Relaxed point defects in InBiO2F2 (P21/c)

Each is one defect in a periodic cell, named by the atoms that it adds and removes. Nearby atoms may have rearranged, and its site needn't be the most stable one. Unless it was free, the lattice is the bulk crystal's, which may come from another functional.

Bi in place of one O atom (Bi17F32In16O31, charge +5), loosely relaxed in r2SCAN:
96
Lattice="-1.1026 0 10.9386 -10.3281 0 -5.8417 -0.5513 -10.9762 5.4693" pbc="T T T"
F -8.236 -1.176 -3.094
O -10.218 -4.137 -3.04
Bi -6.531 -2.806 -1.716
In -9.735 -0.272 -1.692
In -9.687 -5.589 -1.544
F -7.665 -4.949 -1.449
Bi -4.075 -0.098 -1.438
O -10.571 -9.706 -0.375
F -8.538 -1.708 -0.401
F -8.47 -7.115 -0.338
O -10.592 -4.142 -0.315
O -5.405 -4.114 -0.162
O -5.439 -1.4 -0.245
F -3.041 -0.781 0.85
Bi -6.88 -5.436 1.01
Bi -6.823 -0.046 0.991
In -9.926 -8.102 1.081
In -9.986 -2.592 1.079
Bi -4.302 -2.742 1.337
F -8.065 -8.971 1.503
F -8.078 -3.438 1.558
O -10.794 -9.684 2.298
F -8.821 -6.567 2.292
F -8.855 -1.12 2.335
O -10.922 -4.052 2.356
O -5.944 -6.899 2.547
O -5.727 -1.407 2.497
O -5.935 -9.751 2.625
O -5.665 -4.188 2.617
F -2.562 -4.154 2.684
O -0.516 -1.466 2.731
F -1.179 -6.592 2.908
F -3.304 -8.012 3.396
In -10.221 -5.557 3.7
F -3.306 -1.933 3.727
Bi -7.058 -2.838 3.756
Bi -7.225 -8.32 3.861
In -10.323 -0.292 3.876
Bi -4.707 -0.062 4
Bi -4.619 -5.577 4.071
In -1.398 -2.935 4.062
F -8.278 -4.825 4.232
F -8.434 -10.321 4.274
In -1.443 -8.401 4.351
F -9.269 -7.066 4.955
O -11.142 -9.662 5.055
O -11.085 -4.165 5.072
F -9.061 -1.632 5.081
O -5.984 -9.62 5.313
O -6.005 -6.904 5.262
O -5.981 -1.419 5.28
O -5.863 -4.184 5.35
F -2.894 -3.991 5.412
F -2.897 -9.459 5.489
O -0.693 -6.849 5.511
O -0.805 -1.425 5.471
F -3.415 -6.437 6.181
In -10.392 -8.232 6.368
Bi -7.292 -5.443 6.512
Bi -7.507 -0.144 6.488
In -10.503 -2.612 6.556
In -1.657 -0.023 6.727
In -1.669 -10.928 6.767
F -8.456 -8.823 6.756
Bi -4.931 -8.284 6.774
In -1.683 -5.329 6.775
Bi -4.845 -2.715 6.835
F -8.535 -3.419 6.885
F -3.721 -0.002 7.267
F -9.893 -6.866 7.891
O -6.309 -9.649 8.027
O -6.207 -6.849 8.003
O -6.155 -4.118 8.024
O -6.3 -1.418 7.97
F -3.15 -9.797 8.087
F -3.198 -4.447 8.157
O -1.086 -1.346 8.234
O -1.065 -6.873 8.281
F -3.906 -2.1 9.083
Bi -7.746 -8.251 9.151
In -1.835 -8.545 9.281
F -9.122 -10.144 9.475
Bi -5.187 -5.525 9.548
In -1.966 -2.929 9.48
F -3.738 -7.626 9.734
F -3.316 -9.895 10.678
O -6.825 -9.649 10.697
O -6.69 -6.869 10.69
F -3.417 -3.843 10.895
O -1.356 -1.458 10.956
O -1.54 -6.907 11.279
F -4.208 -6.015 12.012
Bi -3.164 -7.991 12.131
Bi -6.026 -8.343 12.234
In -2.181 -5.008 12.236
O -1.682 -9.231 13.457

Bi in place of one O atom (Bi17F32In16O31, charge -1), loosely relaxed in r2SCAN:
96
Lattice="-1.1026 0 10.9386 -10.3281 0 -5.8417 -0.5513 -10.9762 5.4693" pbc="T T T"
O -10.183 -4.027 -3.088
F -8.232 -1.019 -3.122
Bi -6.528 -2.746 -1.733
In -9.749 -0.18 -1.669
In -9.752 -5.596 -1.59
F -7.743 -4.866 -1.421
F -8.544 -1.617 -0.406
O -10.36 -9.781 -0.263
F -8.358 -7.114 -0.334
O -10.604 -4.088 -0.349
O -5.482 -1.351 -0.252
O -5.405 -4.102 -0.213
Bi -6.814 -5.457 0.944
F -3.003 -0.739 0.881
In -10.016 -2.581 1.041
In -9.946 -8.091 1.184
Bi -4.317 -2.697 1.318
F -8.076 -3.463 1.42
F -8.055 -8.979 1.556
F -8.786 -1.218 2.349
O -10.863 -9.568 2.406
O -5.787 -6.811 2.448
F -8.774 -6.6 2.363
O -10.836 -4.112 2.354
F -2.514 -3.833 2.408
O -5.698 -9.694 2.532
O -5.681 -1.336 2.517
O -5.668 -4.099 2.574
O -0.492 -1.382 2.73
Bi -2.052 -6.543 3.147
Bi -7.07 -2.772 3.746
F -3.293 -1.897 3.662
Bi -7.037 -8.297 3.771
In -10.269 -5.676 3.77
In -10.201 -0.274 3.785
In -1.369 -2.897 4.014
Bi -4.593 -10.963 4.067
Bi -4.753 -5.573 4.138
In -1.184 -8.747 4.194
F -4.381 -8.113 4.202
F -8.365 -4.783 4.229
F -8.443 -10.193 4.288
F -9.06 -7.182 4.986
O -11.04 -4.096 5.043
O -11.207 -9.682 5.076
F -9.059 -1.656 5.058
O -5.962 -1.389 5.226
O -6.047 -9.642 5.361
O -6.207 -6.82 5.358
O -6.091 -4.072 5.377
F -2.901 -3.893 5.362
O -0.819 -1.357 5.446
F -2.693 -9.408 5.669
O -0.571 -6.856 5.659
F -3.584 -0.7 6.306
In -10.493 -8.206 6.395
F -3.618 -6.185 6.36
Bi -7.381 -10.962 6.519
Bi -7.472 -5.406 6.548
In -10.533 -2.532 6.533
Bi -4.934 -8.187 6.721
In -1.607 -10.862 6.821
In -1.635 -5.341 6.758
Bi -4.867 -2.714 6.791
F -8.539 -8.875 6.88
F -8.568 -3.297 6.919
O -11.261 -9.646 7.811
F -9.774 -6.733 7.784
O -6.239 -9.612 8.038
O -6.332 -6.846 7.963
O -6.272 -4.089 8.017
O -6.243 -1.361 7.976
F -3.114 -4.292 8.091
O -1.041 -1.397 8.165
F -3.11 -9.94 8.324
O -1.136 -6.862 8.278
F -3.823 -1.949 8.992
F -3.913 -7.576 9.076
Bi -7.638 -8.282 9.23
In -1.899 -2.891 9.427
Bi -5.119 -10.972 9.536
In -1.971 -8.4 9.51
Bi -5.146 -5.53 9.485
F -8.801 -10.371 9.576
O -6.553 -6.875 10.668
F -3.362 -3.835 10.738
O -6.536 -9.562 10.781
O -1.347 -1.386 10.907
O -1.297 -6.887 10.993
F -3.435 -9.278 11.068
F -4.337 -6.014 11.561
Bi -7.892 -10.962 11.934
In -2.097 -5.148 12.048
In -2.214 -10.836 12.239
Bi -5.427 -8.135 12.294
F -3.602 -10.126 13.832

Bi in place of one O atom (Bi17F32In16O31, charge +2, atomic moments summing to 0.8 μB), loosely relaxed in r2SCAN:
96
Lattice="-1.1026 0 10.9386 -10.3281 0 -5.8417 -0.5513 -10.9762 5.4693" pbc="T T T"
F -8.199 -1.079 -3.082
O -10.088 -3.942 -2.919
Bi -6.522 -2.791 -1.687
In -9.719 -0.249 -1.678
In -9.647 -5.538 -1.532
F -7.614 -4.978 -1.469
Bi -4.039 -0.068 -1.361
O -10.569 -9.643 -0.354
F -8.522 -1.715 -0.38
F -8.527 -7.058 -0.289
O -10.568 -4.144 -0.257
O -5.437 -1.403 -0.184
O -5.448 -4.076 -0.132
F -2.987 -0.815 0.807
In -9.987 -8.072 1.026
Bi -6.835 -5.44 1.077
In -10.005 -2.56 1.121
Bi -6.758 -0.009 1.068
Bi -4.335 -2.754 1.396
F -8.1 -8.967 1.515
F -3.868 -5.764 1.455
F -8.122 -3.483 1.55
O -10.818 -9.631 2.334
F -8.815 -6.594 2.37
O -10.915 -4.08 2.406
F -8.793 -1.113 2.363
O -5.818 -9.699 2.648
O -5.93 -6.907 2.611
O -5.753 -4.138 2.649
O -5.704 -1.371 2.553
O -0.499 -1.408 2.709
F -2.524 -4.106 2.893
F -3.305 -7.56 3.584
F -3.258 -1.881 3.671
In -10.292 -5.641 3.751
Bi -7.109 -2.789 3.814
In -10.279 -0.144 3.777
Bi -7.181 -8.314 3.876
In -1.416 -8.541 4.105
Bi -4.641 -5.565 4.053
In -1.352 -2.838 4.145
Bi -4.588 -0.049 4.122
F -8.407 -10.317 4.338
F -8.374 -4.765 4.25
O -11.119 -9.764 5.07
F -9.072 -7.037 5.051
O -11.017 -4.052 5.108
F -9.033 -1.532 5.089
O -0.794 -6.822 5.191
O -6.022 -6.888 5.299
O -5.978 -1.416 5.291
O -5.933 -9.622 5.368
O -5.977 -4.154 5.363
F -2.87 -9.392 5.507
O -0.776 -1.374 5.504
F -2.847 -3.814 5.554
In -10.32 -8.316 6.314
F -3.538 -6.235 6.263
F -3.6 -0.746 6.368
Bi -7.334 -5.439 6.528
In -10.425 -2.454 6.533
Bi -7.415 -0.053 6.514
In -1.645 -10.864 6.756
F -8.36 -8.757 6.81
Bi -4.866 -8.208 6.847
In -1.684 -5.309 6.756
Bi -4.836 -2.725 6.842
F -8.483 -3.334 6.874
O -11.394 -9.457 7.798
F -10.053 -6.751 7.763
O -6.217 -6.825 8.038
O -6.263 -1.4 8.016
F -3.159 -9.923 8.128
O -6.232 -9.598 8.096
O -1.057 -6.893 8.067
O -6.199 -4.163 8.111
O -1.052 -1.331 8.197
F -3.175 -4.445 8.289
F -3.799 -1.995 8.982
F -3.773 -7.524 9.103
Bi -7.658 -8.268 9.218
In -1.888 -8.536 9.324
In -1.903 -2.862 9.482
F -8.945 -10.216 9.628
Bi -5.188 -5.517 9.592
O -6.646 -6.909 10.723
O -6.655 -9.6 10.79
F -3.363 -9.551 10.779
O -1.261 -7.107 10.81
O -1.299 -1.346 10.917
F -3.4 -3.624 10.977
In -2.225 -10.838 12.225
Bi -5.767 -8.257 12.313
Bi -2.968 -7.171 12.254
In -2.09 -4.702 12.35
F -3.653 -9.976 13.745

Bi in place of one O atom (Bi17F32In16O31, charge +4, atomic moments summing to 0.8 μB), loosely relaxed in r2SCAN:
96
Lattice="-1.1026 0 10.9386 -10.3281 0 -5.8417 -0.5513 -10.9762 5.4693" pbc="T T T"
F -8.238 -1.13 -3.086
O -10.258 -4.114 -2.993
Bi -6.54 -2.796 -1.686
In -9.721 -0.25 -1.665
In -9.659 -5.575 -1.536
F -7.653 -4.943 -1.423
Bi -4.053 -0.083 -1.374
O -10.538 -9.73 -0.368
F -8.535 -1.661 -0.366
F -8.503 -7.099 -0.337
O -10.577 -4.14 -0.285
O -5.447 -1.395 -0.189
O -5.434 -4.088 -0.149
F -2.992 -0.789 0.821
In -9.945 -8.066 1.037
Bi -6.852 -5.43 1.045
Bi -6.776 -0.017 1.046
In -9.993 -2.542 1.088
Bi -4.33 -2.74 1.368
F -8.075 -8.943 1.512
F -8.099 -3.464 1.506
O -10.812 -9.636 2.306
F -8.811 -6.533 2.302
O -10.925 -3.999 2.373
F -8.791 -1.165 2.409
O -5.699 -1.37 2.533
O -5.814 -9.698 2.624
O -5.852 -6.881 2.57
O -5.7 -4.157 2.613
F -2.579 -4.196 2.794
O -0.508 -1.456 2.758
F -3.045 -7.395 3.474
In -10.284 -5.576 3.693
F -3.303 -1.945 3.668
Bi -7.147 -8.307 3.85
Bi -7.096 -2.801 3.763
In -10.242 -0.318 3.933
Bi -4.64 -5.527 4.115
In -1.403 -2.894 4.123
Bi -4.631 -0.079 4.095
F -8.402 -4.716 4.246
F -8.4 -10.284 4.292
In -1.458 -8.563 4.293
F -9.103 -7.02 4.915
O -11.103 -9.732 5.072
O -11.114 -4.137 5.086
F -9.024 -1.666 5.15
O -5.996 -6.899 5.296
O -0.754 -6.85 5.292
O -5.977 -4.161 5.335
O -6.019 -1.412 5.28
O -5.942 -9.607 5.359
F -2.888 -3.9 5.476
O -0.818 -1.392 5.509
F -2.911 -9.37 5.593
In -10.264 -8.209 6.225
F -3.498 -6.311 6.265
F -3.636 -0.722 6.398
Bi -7.351 -5.433 6.527
Bi -7.453 -0.082 6.528
In -10.505 -2.587 6.589
In -1.682 -5.307 6.744
In -1.658 -10.914 6.81
F -8.357 -8.738 6.773
Bi -4.863 -2.715 6.827
Bi -4.923 -8.233 6.852
F -8.614 -3.455 6.978
F -9.948 -6.705 7.742
O -6.267 -6.844 8.022
O -6.251 -4.132 8.048
O -6.282 -1.393 8.007
O -6.271 -9.629 8.096
O -1.042 -6.866 8.113
F -3.141 -9.897 8.197
F -3.167 -4.416 8.221
O -1.037 -1.209 8.242
F -3.806 -1.98 8.966
Bi -7.696 -8.26 9.2
In -1.856 -8.495 9.298
F -3.766 -7.509 9.423
Bi -5.195 -5.501 9.544
In -1.943 -2.866 9.463
F -9.011 -10.229 9.595
O -6.655 -6.896 10.702
O -6.717 -9.619 10.773
F -3.344 -9.556 10.852
O -1.375 -7.003 10.886
F -3.423 -3.673 10.914
O -1.326 -1.439 10.981
F -4.486 -5.816 11.91
In -2.246 -10.868 12.218
Bi -5.865 -8.286 12.246
In -2.233 -4.877 12.241
Bi -2.969 -7.596 12.268
O -1.476 -8.868 13.39
F -3.7 -9.938 13.8

Bi in place of one In atom (Bi17F32In15O32, charge +2), loosely relaxed in r2SCAN:
96
Lattice="-1.1026 0 10.9386 -10.3281 0 -5.8417 -0.5513 -10.9762 5.4693" pbc="T T T"
O -10.348 -4.127 -3.093
F -8.255 -1.13 -3.138
In -9.709 -0.182 -1.755
In -9.757 -5.65 -1.664
Bi -6.551 -2.788 -1.719
Bi -4.08 -0.042 -1.374
F -7.857 -4.753 -1.207
O -10.603 -9.608 -0.368
F -8.544 -7.112 -0.381
O -10.624 -4.087 -0.363
F -8.615 -1.626 -0.407
O -5.425 -4.109 -0.153
O -5.456 -1.383 -0.221
F -3.034 -0.722 0.86
Bi -6.828 -5.446 1.016
In -10.024 -8.031 1.063
In -9.988 -2.621 1.06
Bi -4.327 -2.726 1.338
F -8.122 -8.954 1.494
F -8.061 -3.427 1.489
O -10.876 -9.564 2.391
F -8.82 -6.591 2.362
O -10.896 -4.035 2.395
F -8.911 -1.131 2.359
O -5.721 -6.849 2.5
O -5.722 -1.35 2.509
O -5.709 -9.619 2.581
O -5.697 -4.132 2.599
F -2.627 -4.392 2.719
O -0.539 -1.406 2.72
F -3.327 -7.558 3.58
F -3.3 -2.015 3.583
Bi -7.103 -8.262 3.741
In -10.307 -5.645 3.791
Bi -7.084 -2.789 3.769
In -10.282 -0.197 3.883
In -1.418 -2.954 3.985
Bi -4.639 -0.033 4.023
In -1.411 -8.361 4.082
Bi -4.598 -5.531 4.081
F -8.4 -10.255 4.232
F -8.392 -4.753 4.231
O -11.124 -9.656 5.142
F -9.086 -7.102 5.091
O -11.176 -4.167 5.123
F -9.09 -1.652 5.11
O -5.996 -6.882 5.237
O -6.001 -9.597 5.323
O -5.973 -4.108 5.328
O -5.964 -1.383 5.255
F -2.875 -9.357 5.464
O -0.815 -6.802 5.453
F -2.89 -3.857 5.455
O -0.846 -1.303 5.456
F -3.591 -6.21 6.337
F -3.468 -0.742 6.351
Bi -7.384 -10.941 6.482
In -10.546 -7.979 6.532
Bi -7.378 -5.466 6.482
In -10.585 -2.611 6.534
In -1.675 -10.805 6.762
Bi -4.892 -8.194 6.802
In -1.682 -5.29 6.763
Bi -4.899 -2.747 6.827
F -8.704 -8.956 6.974
F -8.673 -3.492 6.987
O -11.41 -9.618 7.831
F -9.361 -6.577 7.834
O -6.281 -9.624 8.039
O -6.277 -6.854 7.979
O -6.273 -1.367 7.985
O -6.255 -4.131 8.054
O -1.145 -1.346 8.147
F -3.136 -9.861 8.216
O -1.094 -6.842 8.172
F -3.164 -4.369 8.206
F -3.907 -7.574 9.127
F -3.845 -2.011 9.068
Bi -7.661 -8.26 9.228
In -1.942 -8.366 9.446
In -1.981 -2.953 9.54
Bi -5.155 -5.532 9.552
F -8.931 -10.276 9.683
O -6.562 -6.871 10.716
O -6.54 -9.587 10.772
O -1.367 -6.876 10.904
F -3.458 -3.878 10.946
O -1.367 -1.368 10.902
F -3.344 -9.394 10.997
F -4.137 -6.229 11.791
Bi -7.912 -10.945 11.958
Bi -2.146 -10.784 12.236
In -2.23 -5.345 12.233
Bi -5.465 -8.182 12.268
F -3.633 -9.908 13.644
O -1.636 -6.922 13.658

Bi in place of one In atom (Bi17F32In15O32, charge +1, atomic moments summing to 0.9 μB), loosely relaxed in r2SCAN:
96
Lattice="-1.1026 0 10.9386 -10.3281 0 -5.8417 -0.5513 -10.9762 5.4693" pbc="T T T"
O -10.337 -4.121 -3.091
F -8.262 -1.132 -3.132
In -9.759 -5.664 -1.668
Bi -6.559 -2.789 -1.713
In -9.724 -0.183 -1.731
Bi -4.065 -0.041 -1.378
F -7.845 -4.771 -1.219
O -10.601 -9.622 -0.352
F -8.542 -7.121 -0.378
O -10.608 -4.126 -0.359
F -8.573 -1.63 -0.396
O -5.457 -1.392 -0.222
O -5.428 -4.109 -0.15
F -3.038 -0.722 0.86
Bi -6.823 -5.461 1.016
In -10.027 -8.05 1.065
In -9.995 -2.622 1.059
Bi -4.328 -2.72 1.342
F -8.112 -8.954 1.496
F -8.068 -3.449 1.475
O -10.877 -9.579 2.383
F -8.813 -6.606 2.364
O -10.876 -4.08 2.388
F -8.857 -1.132 2.356
O -5.72 -6.85 2.509
O -5.726 -1.357 2.505
O -5.708 -9.624 2.588
O -5.703 -4.132 2.588
F -2.618 -4.386 2.721
O -0.543 -1.406 2.713
F -3.315 -7.497 3.607
F -3.301 -2.021 3.597
Bi -7.103 -8.265 3.746
In -10.307 -5.66 3.794
Bi -7.104 -2.785 3.757
In -10.287 -0.194 3.861
In -1.399 -2.953 3.998
Bi -4.63 -0.035 4.047
In -1.4 -8.377 4.073
Bi -4.599 -5.523 4.082
F -8.38 -10.272 4.218
F -8.391 -4.766 4.229
O -11.108 -9.625 5.106
F -9.086 -7.105 5.097
O -11.164 -4.158 5.122
F -9.093 -1.65 5.104
O -5.996 -6.879 5.241
O -6.007 -1.393 5.239
O -5.993 -9.597 5.322
O -5.993 -4.106 5.321
O -0.807 -1.367 5.436
F -2.878 -9.335 5.5
O -0.813 -6.824 5.453
F -2.878 -3.854 5.464
F -3.592 -6.2 6.33
F -3.691 -0.679 6.359
Bi -7.383 -10.946 6.483
In -10.563 -8.012 6.534
Bi -7.385 -5.464 6.484
In -10.592 -2.6 6.533
In -1.672 -10.808 6.765
Bi -4.878 -8.195 6.805
In -1.67 -5.307 6.765
Bi -4.901 -2.734 6.814
F -8.677 -8.947 6.963
F -8.675 -3.487 6.981
F -9.365 -6.592 7.833
O -11.384 -9.59 7.877
O -6.273 -9.621 8.047
O -6.279 -6.852 7.979
O -6.279 -1.37 7.984
O -6.264 -4.136 8.056
F -3.148 -9.864 8.212
O -1.086 -6.864 8.172
F -3.153 -4.369 8.205
O -1.087 -1.406 8.182
F -3.858 -7.493 9.025
F -3.835 -2.009 9.049
Bi -7.658 -8.264 9.227
In -1.94 -8.379 9.46
Bi -5.151 -5.527 9.544
In -1.955 -2.949 9.524
F -8.922 -10.281 9.693
O -6.546 -6.879 10.714
O -6.539 -9.589 10.785
F -3.439 -9.278 10.896
O -1.365 -6.859 10.907
F -3.446 -3.872 10.939
O -1.371 -1.366 10.911
F -4.137 -6.222 11.788
Bi -7.924 -10.947 11.959
Bi -2.194 -10.797 12.234
In -2.222 -5.339 12.232
Bi -5.44 -8.192 12.279
O -1.643 -6.907 13.653
F -3.71 -9.833 13.755

In in place of one F atom (Bi16F31In17O32, charge +2), loosely relaxed in r2SCAN:
96
Lattice="-1.1026 0 10.9386 -10.3281 0 -5.8417 -0.5513 -10.9762 5.4693" pbc="T T T"
O -10.331 -4.104 -3.114
F -8.246 -1.14 -3.144
In -9.681 -0.163 -1.775
In -9.747 -5.645 -1.692
Bi -6.614 -2.824 -1.727
F -7.819 -4.799 -1.237
O -10.507 -9.622 -0.394
F -8.523 -7.094 -0.384
O -10.614 -4.127 -0.393
F -8.547 -1.621 -0.41
O -5.403 -4.107 -0.165
O -5.648 -1.435 -0.127
F -3.107 -0.594 0.809
In -10.021 -8.04 1.039
Bi -6.812 -5.426 1.018
In -10.032 -2.605 0.987
Bi -4.343 -2.671 1.346
F -8.114 -8.929 1.462
F -8.078 -3.422 1.48
O -10.861 -9.567 2.337
O -10.827 -4.096 2.35
F -8.948 -1.136 2.293
F -8.788 -6.608 2.36
O -5.717 -6.825 2.505
O -5.815 -9.576 2.564
O -5.676 -4.093 2.59
O -0.515 -1.399 2.6
O -5.732 -1.324 2.556
F -2.621 -4.352 2.692
F -3.339 -7.701 3.589
F -3.284 -1.978 3.553
Bi -7.19 -8.167 3.736
In -10.27 -5.668 3.784
Bi -7.073 -2.796 3.768
In -10.231 -0.126 3.755
In -1.398 -2.931 3.96
Bi -5.029 -10.952 4.122
In -1.353 -8.331 4.097
Bi -4.574 -5.529 4.075
F -8.308 -10.289 4.169
F -8.332 -4.797 4.201
O -11.013 -9.581 5.022
F -9.074 -7.105 5.106
O -11.099 -4.129 5.114
F -9.237 -1.597 5.069
O -5.998 -6.842 5.23
O -5.935 -4.094 5.307
O -5.999 -1.379 5.277
O -0.774 -1.366 5.321
O -6.145 -9.507 5.392
O -0.784 -6.8 5.444
F -2.892 -3.851 5.441
F -2.752 -9.088 5.799
F -3.583 -6.213 6.297
In -10.613 -8.025 6.517
Bi -7.371 -5.453 6.49
In -10.595 -2.586 6.512
Bi -7.491 -10.925 6.591
In -1.66 -5.31 6.735
F -3.577 -0.489 6.662
In -1.688 -10.757 6.801
Bi -4.886 -8.169 6.828
Bi -4.915 -2.699 6.801
F -8.647 -3.443 6.918
F -8.751 -8.947 7.047
O -11.573 -9.617 7.758
F -9.374 -6.563 7.797
O -6.29 -6.83 7.998
O -6.229 -4.116 8.032
O -6.377 -1.377 7.976
O -6.269 -9.616 8.091
O -1.232 -1.387 8.095
O -1.063 -6.853 8.165
F -3.129 -4.399 8.182
F -3.138 -9.932 8.344
F -3.853 -7.517 9.03
F -3.883 -2.104 9.134
In -2.774 -0.194 9.104
Bi -7.665 -8.222 9.24
Bi -5.185 -10.97 9.545
In -1.908 -8.368 9.457
In -1.89 -3.079 9.477
F -8.823 -10.348 9.569
Bi -5.133 -5.505 9.55
O -6.529 -6.866 10.729
O -1.569 -1.261 10.717
O -6.565 -9.572 10.793
O -1.358 -6.813 10.897
F -3.397 -3.939 10.919
F -3.333 -9.268 10.998
F -4.146 -6.251 11.819
Bi -7.974 -10.93 11.925
In -2.059 -10.781 11.951
In -2.222 -5.332 12.232
Bi -5.472 -8.179 12.262
O -1.647 -6.882 13.653

In in place of one F atom (Bi16F31In17O32, charge +4), loosely relaxed in r2SCAN:
96
Lattice="-1.1026 0 10.9386 -10.3281 0 -5.8417 -0.5513 -10.9762 5.4693" pbc="T T T"
O -10.306 -4.173 -3.107
F -8.187 -1.147 -3.019
In -9.678 -5.635 -1.675
Bi -6.586 -2.797 -1.714
In -9.669 -0.16 -1.744
F -7.773 -4.803 -1.215
F -8.501 -7.1 -0.364
O -10.604 -4.084 -0.41
O -10.508 -9.516 -0.322
F -8.563 -1.563 -0.315
O -5.648 -1.324 -0.167
O -5.378 -4.064 -0.135
F -3.05 -0.699 0.832
Bi -6.794 -5.376 1.032
In -10.078 -2.595 0.995
In -9.98 -8.015 1.096
Bi -4.321 -2.659 1.378
F -8.109 -8.949 1.514
F -8.089 -3.322 1.569
O -10.782 -4.163 2.343
F -9.215 -1.034 2.333
O -10.881 -9.611 2.396
F -8.742 -6.602 2.384
O -5.687 -6.818 2.477
O -0.46 -1.465 2.526
O -5.776 -1.311 2.525
O -5.793 -9.595 2.598
F -2.608 -4.339 2.645
O -5.673 -4.071 2.637
F -3.28 -7.647 3.535
F -3.271 -1.956 3.537
Bi -7.148 -8.152 3.707
In -10.211 -5.655 3.763
Bi -7.063 -2.788 3.787
In -1.389 -2.945 3.931
In -10.199 -0.011 3.903
Bi -5.018 -10.946 4.141
In -1.33 -8.224 4.111
Bi -4.542 -5.505 4.092
F -8.279 -4.806 4.221
F -8.399 -10.179 4.28
F -2.745 -9.67 5.05
O -11.08 -9.538 5.148
F -8.989 -7.136 5.13
O -11.045 -4.085 5.115
O -5.965 -6.837 5.228
F -9.267 -1.528 5.181
O -0.79 -1.315 5.225
O -5.878 -4.057 5.339
O -5.929 -1.331 5.292
O -6.132 -9.555 5.369
O -0.744 -6.746 5.435
F -2.893 -3.872 5.399
F -3.508 -6.27 6.254
In -10.536 -7.926 6.42
Bi -7.541 -10.923 6.549
Bi -7.317 -5.439 6.494
In -10.499 -2.661 6.576
In -1.639 -5.294 6.723
In -1.649 -10.807 6.8
Bi -4.896 -8.156 6.836
Bi -4.88 -2.694 6.824
F -8.555 -3.417 6.948
F -3.746 -0.057 7.14
F -9.141 -9.159 7.357
F -9.278 -6.528 7.767
O -1.562 -1.675 7.83
F -3.155 -9.762 8.019
O -6.321 -9.565 8.044
O -6.239 -6.83 7.983
O -6.178 -4.086 8.043
O -6.356 -1.368 8.018
O -1.033 -6.885 8.139
F -3.139 -4.433 8.152
F -3.84 -7.488 9.026
In -2.793 -0.383 9.063
F -3.97 -2.165 9.24
Bi -7.67 -8.183 9.269
In -1.911 -8.356 9.436
In -1.873 -3.161 9.443
Bi -5.229 -10.922 9.471
Bi -5.1 -5.477 9.573
F -8.785 -10.337 9.662
O -1.562 -1.163 10.569
O -6.527 -6.825 10.736
O -6.557 -9.539 10.778
F -3.388 -9.446 10.751
O -1.319 -6.752 10.836
F -3.347 -3.976 10.901
F -4.066 -6.293 11.8
In -2.154 -10.832 11.888
Bi -7.935 -10.93 11.953
Bi -5.45 -8.151 12.239
In -2.18 -5.334 12.218
O -1.52 -6.966 13.62
O -1.909 -9.943 13.832

In in place of one F atom (Bi16F31In17O32, charge +3, atomic moments summing to 0.8 μB), loosely relaxed in r2SCAN:
96
Lattice="-1.1026 0 10.9386 -10.3281 0 -5.8417 -0.5513 -10.9762 5.4693" pbc="T T T"
O -10.303 -4.155 -3.11
F -8.202 -1.156 -3.055
In -9.664 -0.157 -1.764
In -9.684 -5.634 -1.681
Bi -6.579 -2.81 -1.716
F -7.771 -4.801 -1.238
O -10.489 -9.538 -0.36
F -8.488 -7.095 -0.367
O -10.586 -4.086 -0.408
F -8.545 -1.563 -0.345
O -5.385 -4.086 -0.149
O -5.636 -1.395 -0.115
F -3.125 -0.634 0.84
Bi -6.795 -5.398 1.027
In -10.046 -2.589 0.991
In -9.98 -8.029 1.079
Bi -4.329 -2.655 1.361
F -8.1 -8.944 1.509
F -8.075 -3.35 1.529
O -10.786 -4.141 2.342
F -9.091 -1.046 2.322
O -10.88 -9.597 2.374
F -8.744 -6.605 2.38
O -5.683 -6.803 2.485
O -0.482 -1.439 2.529
O -5.769 -9.572 2.573
O -5.684 -4.072 2.614
O -5.762 -1.319 2.552
F -2.591 -4.374 2.686
F -3.298 -7.657 3.516
F -3.273 -1.97 3.544
Bi -7.142 -8.151 3.722
In -10.229 -5.655 3.761
Bi -7.075 -2.792 3.784
In -10.254 -0.068 3.828
In -1.385 -2.941 3.935
Bi -5.022 -10.938 4.135
In -1.362 -8.233 4.144
Bi -4.549 -5.505 4.079
F -8.35 -10.214 4.225
F -8.301 -4.82 4.221
O -11.046 -9.548 5.124
F -9.003 -7.156 5.126
O -11.063 -4.085 5.111
F -9.302 -1.554 5.135
O -5.957 -6.837 5.229
O -0.769 -1.33 5.239
O -5.906 -4.075 5.312
O -5.978 -1.36 5.29
O -6.139 -9.506 5.404
O -0.728 -6.746 5.445
F -2.87 -3.854 5.424
F -2.792 -9.322 5.473
F -3.506 -6.262 6.237
In -10.558 -7.939 6.441
Bi -7.325 -5.45 6.496
Bi -7.51 -10.928 6.58
In -10.528 -2.641 6.562
In -1.629 -5.295 6.726
In -1.693 -10.772 6.79
Bi -4.878 -8.169 6.837
Bi -4.896 -2.701 6.81
F -3.681 -0.344 6.796
F -8.578 -3.426 6.931
F -9.091 -9.149 7.311
F -9.29 -6.541 7.77
O -6.255 -6.837 7.989
O -6.202 -4.106 8.035
O -1.382 -1.562 7.953
O -6.34 -1.372 8.008
O -6.296 -9.592 8.073
O -1.027 -6.88 8.142
F -3.166 -9.844 8.191
F -3.115 -4.459 8.165
F -3.823 -7.468 9.016
In -2.842 -0.325 9.009
F -3.955 -2.227 9.165
Bi -7.668 -8.205 9.264
In -1.905 -8.353 9.439
Bi -5.22 -10.95 9.513
In -1.883 -3.125 9.45
Bi -5.108 -5.484 9.56
F -8.836 -10.337 9.675
O -1.636 -1.142 10.587
O -6.527 -6.847 10.728
O -6.567 -9.56 10.783
F -3.373 -9.327 10.834
O -1.325 -6.757 10.849
F -3.357 -3.961 10.925
F -4.086 -6.277 11.802
Bi -7.951 -10.929 11.937
In -2.141 -10.821 11.869
Bi -5.457 -8.156 12.243
In -2.191 -5.332 12.226
O -1.539 -6.951 13.637
O -1.897 -9.871 13.785
